Relaxed surfaces of Nd2Ir (Pnma)

Miller indices refer to the conventional cell with roughly a = 7.4 Å, b = 4.9 Å, c = 9.0 Å. A slab's termination, or an adsorbate's site, needn't be the most stable one. Unless it was free, the lattice is the bulk crystal's, which may come from another functional.

A (001) slab (4 Ir and 8 Nd atoms), relaxed in RPBE with the first 6 atoms held:
12
Lattice="4.8929 0 0 0 7.487 0 0 0 23.0159" pbc="T T F"
Nd 1.223 1.039 10.026
Ir 1.223 5.56 9.971
Nd 3.67 3.719 10.688
Nd 3.67 7.463 12.328
Ir 1.223 1.816 13.045
Nd 1.223 4.783 12.99
Nd 1.223 3.601 7.782
Nd 3.67 6.525 8.379
Ir 3.67 1.945 8.609
Ir 3.67 5.688 14.407
Nd 3.67 2.781 14.636
Nd 1.223 7.344 15.234

A (001) slab (4 Ir and 8 Nd atoms), relaxed in RPBE with the first 6 atoms held:
12
Lattice="4.8929 0 0 0 7.487 0 0 0 23.0159" pbc="T T F"
Nd 1.223 3.601 6.532
Nd 3.67 6.525 7.129
Ir 3.67 1.945 7.359
Ir 1.223 5.56 8.721
Nd 1.223 1.039 8.776
Nd 3.67 3.719 9.438
Nd 3.67 7.469 11.087
Nd 1.223 4.59 11.607
Ir 1.223 1.676 12.007
Ir 3.67 5.523 13.027
Nd 3.67 2.712 13.493
Nd 1.223 7.091 13.99

A (001) slab with H added as an adsorbate (1 H, 8 Ir and 16 Nd atoms), relaxed in RPBE with the first 12 atoms held:
25
Lattice="4.8929 7.487 0 -4.8929 7.487 0 0 0 23.0159" pbc="T T F"
Nd 1.223 3.601 6.532
Nd 1.223 11.088 6.532
Nd -1.223 6.525 7.129
Nd 3.67 6.525 7.129
Ir -1.223 1.945 7.359
Ir -1.223 9.432 7.359
Ir 1.223 5.56 8.721
Ir 1.223 13.047 8.721
Nd -3.67 8.526 8.776
Nd 1.223 8.526 8.776
Nd -1.223 3.719 9.438
Nd -1.223 11.206 9.438
Nd 3.67 7.441 11.086
Nd -1.223 7.452 11.054
Nd 1.223 4.591 11.605
Nd 1.224 12.078 11.605
Ir -3.679 9.151 11.986
Ir 1.232 9.151 11.986
Ir -1.223 5.528 13.018
Ir -1.223 13.001 13.096
Nd -1.223 10.196 13.447
Nd -1.223 2.713 13.47
Nd -3.609 7.111 13.982
Nd 1.162 7.111 13.982
H 3.67 6.343 14.589

A (001) slab with H added as an adsorbate (1 H, 8 Ir and 16 Nd atoms), relaxed in RPBE with the first 12 atoms held:
25
Lattice="4.8929 7.487 0 -4.8929 7.487 0 0 0 23.0159" pbc="T T F"
Nd 1.223 3.601 6.532
Nd 1.223 11.088 6.532
Nd -1.223 6.525 7.129
Nd 3.67 6.525 7.129
Ir -1.223 1.945 7.359
Ir -1.223 9.432 7.359
Ir 1.223 5.56 8.721
Ir 1.223 13.047 8.721
Nd -3.67 8.526 8.776
Nd 1.223 8.526 8.776
Nd -1.223 3.719 9.438
Nd -1.223 11.206 9.438
Nd -1.223 7.454 10.979
Nd 3.67 7.432 11.095
Nd 1.261 4.615 11.618
Nd 1.185 12.102 11.618
Ir -3.628 9.158 11.948
Ir 1.181 9.158 11.948
Ir -1.223 5.474 12.923
Ir -1.223 13.049 13.076
Nd -1.223 2.646 13.403
Nd -1.223 10.18 13.479
Nd -3.371 7.186 14.02
Nd 0.925 7.186 14.02
H -1.223 8.29 15.004

A (001) slab with H added as an adsorbate (1 H, 8 Ir and 16 Nd atoms), relaxed in RPBE with the first 12 atoms held:
25
Lattice="4.8929 7.487 0 -4.8929 7.487 0 0 0 23.0159" pbc="T T F"
Nd 1.223 3.601 6.532
Nd 1.223 11.088 6.532
Nd -1.223 6.525 7.129
Nd 3.67 6.525 7.129
Ir -1.223 1.945 7.359
Ir -1.223 9.432 7.359
Ir 1.223 5.56 8.721
Ir 1.223 13.047 8.721
Nd -3.67 8.526 8.776
Nd 1.223 8.526 8.776
Nd -1.223 3.719 9.438
Nd -1.223 11.206 9.438
Nd -1.247 7.472 11.026
Nd 3.683 7.46 11.097
Nd 1.264 4.63 11.645
Nd 1.2 12.091 11.594
Ir 1.195 9.173 11.93
Ir -3.669 9.18 11.995
Ir -1.24 5.521 12.961
Ir -1.164 13.048 13.073
Nd -1.224 2.706 13.436
Nd -1.172 10.165 13.535
Nd -3.614 7.118 13.977
Nd 0.98 7.238 14.03
H -0.485 8.651 15.211

A (001) slab with CO added as an adsorbate (1 C, 8 Ir, 16 Nd and 1 O atoms), relaxed in RPBE with the first 12 atoms held:
26
Lattice="4.8929 7.487 0 -4.8929 7.487 0 0 0 23.0159" pbc="T T F"
Nd 1.223 3.601 6.532
Nd 1.223 11.088 6.532
Nd -1.223 6.525 7.129
Nd 3.67 6.525 7.129
Ir -1.223 1.945 7.359
Ir -1.223 9.432 7.359
Ir 1.223 5.56 8.721
Ir 1.223 13.047 8.721
Nd -3.67 8.526 8.776
Nd 1.223 8.526 8.776
Nd -1.223 3.719 9.438
Nd -1.223 11.206 9.438
Nd -1.223 7.437 11.012
Nd 3.67 7.504 11.123
Nd 1.23 4.598 11.614
Nd 1.216 12.085 11.614
Ir -3.684 9.156 12.009
Ir 1.237 9.156 12.009
Ir -1.223 5.535 12.989
Ir -1.223 12.999 13.31
Nd -1.223 10.127 13.438
Nd -1.223 2.739 13.508
Nd -3.548 7.118 14.015
Nd 1.101 7.118 14.015
C 3.67 5.616 15.176
O 3.67 5.688 16.37

A (001) slab with CO added as an adsorbate (1 C, 8 Ir, 16 Nd and 1 O atoms), relaxed in RPBE with the first 12 atoms held:
26
Lattice="4.8929 7.487 0 -4.8929 7.487 0 0 0 23.0159" pbc="T T F"
Nd 1.223 3.601 6.532
Nd 1.223 11.088 6.532
Nd -1.223 6.525 7.129
Nd 3.67 6.525 7.129
Ir -1.223 1.945 7.359
Ir -1.223 9.432 7.359
Ir 1.223 5.56 8.721
Ir 1.223 13.047 8.721
Nd -3.67 8.526 8.776
Nd 1.223 8.526 8.776
Nd -1.223 3.719 9.438
Nd -1.223 11.206 9.438
Nd 3.67 7.438 11.024
Nd -1.223 7.412 11.057
Nd 1.258 4.598 11.622
Nd 1.189 12.085 11.622
Ir -3.681 9.152 11.961
Ir 1.234 9.152 11.961
Ir -1.223 13 13.038
Ir -1.223 5.531 13.149
Nd -1.223 2.706 13.435
Nd -1.223 10.086 13.523
Nd -3.911 7.212 14.033
Nd 1.465 7.212 14.033
C -1.223 6.73 14.572
O -1.223 7.874 15.11
